Relaxed crystal structures

LaThP2 (R-3m), relaxed in r2SCAN:
{"group": "R-3m", "cell": {"a": 4.21, "c": 20.694}, "sites": [["La", "3a", 0, 0, 0], ["Th", "3b", 0, 0, 0.5], ["P", "6c", 0, 0, 0.2464]]}

La3Th5P8 (R-3m), relaxed in r2SCAN:
{"group": "R-3m", "cell": {"a": 8.391, "c": 20.57}, "sites": [["La", "9e", 0.5, 0, 0], ["Th", "3a", 0, 0, 0], ["Th", "3b", 0, 0, 0.5], ["Th", "9d", 0.5, 0, 0.5], ["P", "6c", 0, 0, 0.2464], ["P", "18h", 0.5021, 0.4979, 0.2479]]}

LaHfP2 (R-3m), relaxed in r2SCAN:
{"group": "R-3m", "cell": {"a": 3.925, "c": 19.833}, "sites": [["La", "3a", 0, 0, 0], ["Hf", "3b", 0, 0, 0.5], ["P", "6c", 0, 0, 0.2382]]}

La3Th5P8 (R-3m), relaxed in r2SCAN:
{"group": "R-3m", "cell": {"a": 4.194, "c": 82.453}, "sites": [["La", "3a", 0, 0, 0], ["La", "6c", 0, 0, 0.1246], ["Th", "3b", 0, 0, 0.5], ["Th", "6c", 0, 0, 0.3753], ["Th", "6c", 0, 0, 0.2506], ["P", "6c", 0, 0, 0.3115], ["P", "6c", 0, 0, 0.0623], ["P", "6c", 0, 0, 0.4362], ["P", "6c", 0, 0, 0.1868]]}

La3Th5P8 (C2/m), relaxed in r2SCAN:
{"group": "C2/m", "cell": {"a": 27.519, "b": 4.192, "c": 7.279, "beta": 94.98}, "sites": [["La", "2a", 0, 0, 0], ["La", "4i", 0.3744, 0, 0.1244], ["Th", "2d", 0, 0.5, 0.5], ["Th", "4i", 0.1264, 0, 0.3755], ["Th", "4i", 0.249, 0, 0.7498], ["P", "4i", 0.0619, 0, 0.6769], ["P", "4i", 0.1897, 0, 0.0684], ["P", "4i", 0.3115, 0, 0.4418], ["P", "4i", 0.4361, 0, 0.8016]]}
